Relaxed surfaces of RuGe (P213)

Miller indices refer to the conventional cell with roughly a = 4.8 Å. A slab's termination, or an adsorbate's site, needn't be the most stable one. Unless it was free, the lattice is the bulk crystal's, which may come from another functional.

A (110) slab (12 Ge and 12 Ru atoms), relaxed in r2SCAN:
24
Lattice="4.854 0 0 0 6.8646 0 0 0 24.1828" pbc="T T F"
Ge 1.941 0.113 7.248
Ge 2.954 2.856 7.802
Ru 4.288 0.798 7.915
Ru 0.567 3.304 8.678
Ru 2.908 5.125 8.787
Ge 0.416 5.688 9.219
Ru 1.834 0.866 9.6
Ge 4.416 1.637 10.16
Ge 2.033 3.433 10.607
Ru 4.327 4.271 11.228
Ge 2.85 6.205 11.226
Ru 3.017 1.721 12.12
Ru 0.59 6.859 12.063
Ge 0.423 2.375 12.956
Ru 1.9 4.31 12.955
Ge 4.46 5.148 13.576
Ge 1.989 0.079 14.022
Ru 4.261 0.851 14.582
Ge 2.843 2.892 14.963
Ru 0.481 3.456 15.396
Ru 2.994 5.277 15.505
Ru 1.861 0.918 16.267
Ge 0.527 5.725 16.38
Ge 4.368 1.603 16.935

A (100) slab (12 Ge and 12 Ru atoms), relaxed in r2SCAN:
24
Lattice="4.854 0 0 0 4.854 0 0 0 27.7466" pbc="T T F"
Ge 2 2.119 7.401
Ru 4.432 2.791 7.505
Ge 4.276 0.352 8.01
Ru 1.804 4.405 8.413
Ru 2.981 1.833 9.716
Ge 0.449 2.834 9.798
Ge 2.851 4.426 10.644
Ru 0.591 0.601 10.847
Ru 4.268 3.039 12.073
Ge 2.004 2.019 12.231
Ge 4.432 0.434 13.086
Ru 1.838 4.268 13.262
Ru 3.016 1.841 14.484
Ge 0.422 2.861 14.66
Ge 2.85 4.446 15.515
Ru 0.586 0.612 15.673
Ru 4.263 3.028 16.9
Ge 2.003 1.999 17.103
Ge 4.405 0.407 17.948
Ru 1.873 4.26 18.03
Ru 3.05 1.978 19.333
Ge 0.578 2.779 19.737
Ru 0.422 0.364 20.242
Ge 2.854 4.546 20.346

A (201) slab (20 Ge and 20 Ru atoms), relaxed in r2SCAN:
40
Lattice="4.854 0 0 0 10.8538 0 0 0 23.8147" pbc="T T F"
Ge 2.97 3.797 7.217
Ru 1.819 9.156 7.442
Ge 1.902 0.866 7.512
Ge 4.315 9.994 7.512
Ru 2.975 6.256 7.613
Ge 0.508 7.003 7.657
Ru 4.224 1.773 7.924
Ru 0.563 4.497 7.889
Ge 2.864 8.076 9.391
Ru 1.841 2.398 9.486
Ru 2.97 10.567 9.557
Ge 2.021 5.227 9.686
Ge 4.42 3.367 9.776
Ru 4.352 6.208 10.001
Ru 0.601 8.929 10.026
Ge 0.407 0.522 10.053
Ge 2.851 1.578 11.591
Ru 3.027 4.065 11.636
Ru 1.885 6.787 11.608
Ge 4.45 7.772 11.93
Ge 2.023 9.594 11.884
Ru 0.6 2.447 12.178
Ge 0.424 4.934 12.223
Ru 4.312 10.579 12.207
Ru 1.925 0.305 13.814
Ge 2.834 5.991 13.762
Ru 3.028 8.437 13.788
Ge 1.993 3.146 14.039
Ge 4.448 1.286 14.129
Ru 4.268 4.114 14.329
Ru 0.543 6.799 14.258
Ge 0.437 9.29 14.423
Ru 2.99 2.015 15.925
Ru 1.797 4.74 15.891
Ru 0.548 0.257 16.202
Ge 2.935 10.363 16.158
Ge 4.329 5.646 16.302
Ge 1.888 7.372 16.302
Ru 4.246 8.21 16.372
Ge 0.543 2.715 16.598

A (111) slab (16 Ge and 16 Ru atoms), relaxed in r2SCAN with the first 12 atoms held:
32
Lattice="6.8646 0 0 3.4323 5.9449 0 0 0 24.6085" pbc="T T F"
Ru 3.432 1.982 10.367
Ge 5.148 0.308 10.978
Ge 1.125 1.332 10.978
Ge 4.023 4.304 10.978
Ru 5.991 2.486 11.794
Ru 8.581 3.945 11.794
Ru 6.022 5.458 11.794
Ge 3.432 1.982 12.815
Ru 0 0 13.17
Ge 7.456 2.323 13.78
Ge 5.148 4.272 13.78
Ge 7.99 5.295 13.78
Ge 0 0 7.151
Ru 6.865 3.963 7.735
Ge 4.042 0.27 8.125
Ge 1.645 2.309 8.125
Ge 4.61 3.366 8.125
Ru 1.71 0.08 8.959
Ru 5.941 1.441 8.959
Ru 2.646 4.425 8.959
Ge 6.865 3.963 10.044
Ru 2.613 0.505 14.623
Ru 5.121 2.011 14.623
Ru 2.563 3.43 14.623
Ge 0 0 15.505
Ru 6.865 3.963 15.841
Ge 4.042 0.259 16.835
Ge 1.636 2.314 16.835
Ge 4.619 3.371 16.835
Ru 6.099 1.471 17.181
Ru 9.406 4.547 17.181
Ru 5.089 5.872 17.181

A (210) slab (20 Ge and 20 Ru atoms), relaxed in r2SCAN:
40
Lattice="4.854 0 0 0 10.8538 0 0 0 25.6476" pbc="T T F"
Ge 2.59 1.754 7.335
Ge 1.857 5.681 7.993
Ru 0.223 1.688 8.268
Ru 2.245 10.425 8.418
Ru 4.255 6.157 8.849
Ru 2.857 3.543 8.893
Ge 4.659 10.243 8.861
Ge 2.874 8.115 9.194
Ge 0.357 3.843 9.572
Ge 2.018 1.337 10.081
Ru 0.659 8.432 10.345
Ru 1.782 5.732 10.464
Ru 4.289 1.92 10.959
Ru 3.11 10.026 11.012
Ge 4.4 6.356 11.223
Ge 2.855 3.777 11.542
Ge 0.502 10.358 11.909
Ge 2.07 7.799 12.215
Ru 0.608 4.084 12.539
Ru 1.897 1.393 12.565
Ru 3.035 5.684 13.108
Ru 4.324 8.375 13.083
Ge 4.497 1.969 13.432
Ge 2.929 10.264 13.739
Ge 0.428 5.992 14.105
Ge 1.973 3.412 14.425
Ru 0.683 10.597 14.635
Ru 1.862 7.849 14.688
Ru 4.209 4.036 15.184
Ru 3.086 1.336 15.303
Ge 4.445 8.431 15.567
Ge 2.784 5.925 16.075
Ge 0.447 1.653 16.454
Ru 1.828 3.611 16.798
Ru 0.43 6.226 16.755
Ge 2.232 10.38 16.787
Ru 4.672 10.198 17.23
Ru 2.65 8.081 17.38
Ge 4.284 4.087 17.655
Ge 0.163 8.014 18.313

A (221) slab (28 Ge and 28 Ru atoms), relaxed in r2SCAN with the first 21 atoms held:
56
Lattice="6.8646 0 0 3.4323 10.2969 0 0 0 25.408" pbc="T T F"
Ru 2.59 1.726 10.917
Ge 3.432 4.379 11.228
Ru 5.148 0.271 11.329
Ge 7.99 7.831 11.255
Ge 5.148 6.846 11.534
Ru 5.991 9.163 11.726
Ru 6.865 2.569 12.109
Ge 7.456 4.97 12.064
Ru 2.59 6.303 12.535
Ge 3.432 8.956 12.846
Ge 4.557 2.11 12.873
Ru 5.148 4.847 12.947
Ge 1.716 1.125 13.152
Ru 2.559 3.443 13.344
Ru 6.865 7.145 13.727
Ge 7.456 9.547 13.682
Ru 6.022 0.582 14.153
Ge 6.865 3.235 14.464
Ge 4.557 6.687 14.491
Ru 5.148 9.423 14.565
Ge 8.581 5.701 14.77
Ge 4.049 1.742 7.341
Ru 6.835 9.712 7.38
Ge 6.728 5.347 7.89
Ru 6.209 2.795 7.963
Ge 4.587 9.105 8.009
Ru 1.594 1.345 8.335
Ge 8.433 8.103 8.266
Ru 6.02 0.088 8.496
Ge 3.995 6.041 8.748
Ru 3.54 3.677 8.926
Ru 5.941 7.377 9.193
Ge 1.218 3.464 9.51
Ru 8.532 6.081 9.596
Ge 6.858 10.097 9.657
Ge 5.184 2.296 10.041
Ru 6.02 4.625 10.16
Ge 0.618 0.365 10.488
Ru 3.431 8.279 10.478
Ru 9.485 8.038 15.007
Ru 3.416 1.385 15.224
Ge 4.015 3.838 15.343
Ru 6.073 5.162 15.691
Ge 6.81 7.828 15.982
Ge 1.04 1.034 16.229
Ru 1.72 3.616 16.198
Ru 5.832 2.379 16.518
Ge 5.124 0.023 16.562
Ru 3.478 5.951 16.796
Ru 6.061 9.742 17.229
Ge 4.062 8.341 17.318
Ge 3.372 1.997 17.636
Ru 8.514 8.145 17.594
Ge 8.099 5.577 17.733
Ge 5.213 4.462 17.89
Ru 6.032 6.818 17.972
